Relaxed structures: P63/mmc RhTe(10-10) on I41md TaP(001)

3 cells of RhTe(10-10) on 6 of TaP(001), with [1-21-3] along [010]; the film is strained by +1.3% and −4.7% in the plane and +2.1% along its normal. The learned potential PET-MAD placed the film on the substrate, for up to three pairs of terminations. DFT then relaxed up to 6 Å on each side of the interface, with the rest of the substrate held and the rest of the film rigid, and the same atoms of each slab alone.

The interface (30 P, 24 Rh, 30 Ta and 24 Te atoms), relaxed in r2SCAN+rVV10:
108
Lattice="6.6354 0 0 0 9.9531 0 0 0 40.32" pbc="T T F"
P 1.663 1.647 6.55
P 4.98 1.647 6.55
P 1.663 4.965 6.55
P 4.98 4.965 6.55
P 1.663 8.282 6.55
P 4.98 8.282 6.55
Ta 0.007 3.305 7.465
Ta 3.325 3.305 7.465
Ta 0.007 6.622 7.465
Ta 3.325 6.622 7.465
Ta 0.007 9.94 7.465
Ta 3.325 9.94 7.465
P 0.003 1.648 9.404
P 3.32 1.648 9.404
P 0.003 4.966 9.404
P 3.32 4.966 9.404
P 0.003 8.284 9.404
P 3.32 8.284 9.404
Ta 1.66 3.307 10.371
Ta 4.978 3.307 10.371
Ta 1.66 6.625 10.371
Ta 4.978 6.625 10.371
Ta 1.66 9.943 10.371
Ta 4.978 9.943 10.371
P 0 0 12.246
P 3.318 0 12.246
P 0 3.318 12.246
P 3.318 3.318 12.246
P 0 6.635 12.246
P 3.318 6.635 12.246
Ta 1.659 1.659 13.189
Ta 4.976 1.659 13.189
Ta 1.659 4.977 13.189
Ta 4.976 4.977 13.189
Ta 1.659 8.294 13.189
Ta 4.976 8.294 13.189
P 1.654 0 15.083
P 4.97 0.001 15.086
P 1.651 3.324 15.079
P 4.975 3.323 15.078
P 1.65 6.637 15.084
P 4.973 6.633 15.081
Ta 3.311 1.67 16.022
Ta 6.627 1.661 16.029
Ta 0 4.975 16.029
Ta 3.309 4.978 16.029
Ta 3.318 8.289 16.03
Ta 6.618 8.299 16.037
P 1.677 1.697 17.921
P 4.937 1.655 17.933
P 1.638 4.978 17.926
P 4.978 4.993 17.91
P 1.663 8.32 17.914
P 4.935 8.302 17.973
Ta 6.633 0.059 18.833
Ta 0.008 6.666 18.819
Ta 3.345 3.375 18.868
Ta 3.275 6.612 18.869
Ta 3.291 9.945 18.885
Ta 6.585 3.26 18.959
Rh 1.341 4.877 20.332
Rh 0.438 1.125 21.003
Te 4.838 5.808 21.031
Te 0.563 8.3 21.104
Te 3.102 1.993 21.228
Rh 2.955 9.292 21.178
Rh 5.48 3.31 21.253
Rh 2.932 4.4 22.361
Rh 4.968 7.974 22.485
Te 0.625 3.647 23.327
Te 5.187 0.429 23.442
Te 2.794 6.916 23.46
Te 1.741 0.335 24.472
Te 3.941 3.695 24.636
Te 6.123 7.024 24.597
Rh 6.22 4.576 25.61
Rh 3.929 1.162 25.72
Rh 1.692 2.772 25.725
Rh 1.741 7.856 25.718
Rh 3.938 6.147 25.799
Rh 6.188 9.511 25.764
Te 6.145 2.02 26.933
Te 1.722 5.338 26.933
Te 3.934 8.656 26.933
Te 2.828 2.018 28.07
Te 5.04 5.336 28.07
Te 0.616 8.654 28.07
Rh 0.619 1.191 29.285
Rh 5.036 2.846 29.284
Rh 2.831 4.509 29.285
Rh 0.612 6.163 29.284
Rh 5.043 7.827 29.285
Rh 2.824 9.481 29.284
Te 5.039 0.359 30.428
Te 0.616 3.677 30.428
Te 2.827 6.994 30.428
Te 1.722 0.355 31.656
Te 3.933 3.672 31.656
Te 6.145 6.99 31.656
Rh 3.978 1.186 32.679
Rh 1.68 2.841 32.676
Rh 6.19 4.504 32.679
Rh 3.891 6.159 32.676
Rh 1.766 7.822 32.679
Rh 6.103 9.477 32.676
Te 6.146 2.014 33.962
Te 1.722 5.332 33.962
Te 3.934 8.65 33.962

The strained slab of P63/mmc RhTe(10-10) alone (24 Rh and 24 Te atoms), relaxed in r2SCAN+rVV10:
48
Lattice="6.6354 0 0 0 9.9531 0 0 0 26.88" pbc="T T F"
Te 2.798 2.067 7.053
Te 5.009 5.385 7.053
Te 0.585 8.705 7.054
Rh 0.62 1.249 8.312
Rh 4.975 2.885 8.313
Rh 2.832 4.566 8.312
Rh 0.551 6.203 8.313
Rh 5.043 7.884 8.312
Rh 2.763 9.521 8.313
Te 5.009 0.408 9.321
Te 0.586 3.727 9.321
Te 2.797 7.044 9.321
Te 1.692 0.409 10.531
Te 3.903 3.727 10.532
Te 6.115 7.045 10.532
Rh 3.906 1.24 11.686
Rh 1.688 2.896 11.683
Rh 6.118 4.558 11.685
Rh 3.9 6.213 11.682
Rh 1.694 7.876 11.685
Rh 6.112 9.531 11.683
Te 6.114 2.07 12.872
Te 1.691 5.388 12.872
Te 3.903 8.705 12.872
Te 2.797 2.068 14.009
Te 5.009 5.386 14.009
Te 0.585 8.703 14.009
Rh 0.588 1.241 15.224
Rh 5.005 2.895 15.223
Rh 2.8 4.558 15.224
Rh 0.581 6.213 15.223
Rh 5.012 7.876 15.224
Rh 2.793 9.531 15.223
Te 5.008 0.409 16.368
Te 0.585 3.726 16.368
Te 2.796 7.044 16.368
Te 1.691 0.404 17.595
Te 3.903 3.722 17.595
Te 6.114 7.04 17.595
Rh 3.947 1.236 18.618
Rh 1.649 2.891 18.616
Rh 6.159 4.554 18.618
Rh 3.86 6.209 18.616
Rh 1.735 7.871 18.618
Rh 6.072 9.526 18.616
Te 6.115 2.064 19.901
Te 1.692 5.382 19.901
Te 3.903 8.699 19.901
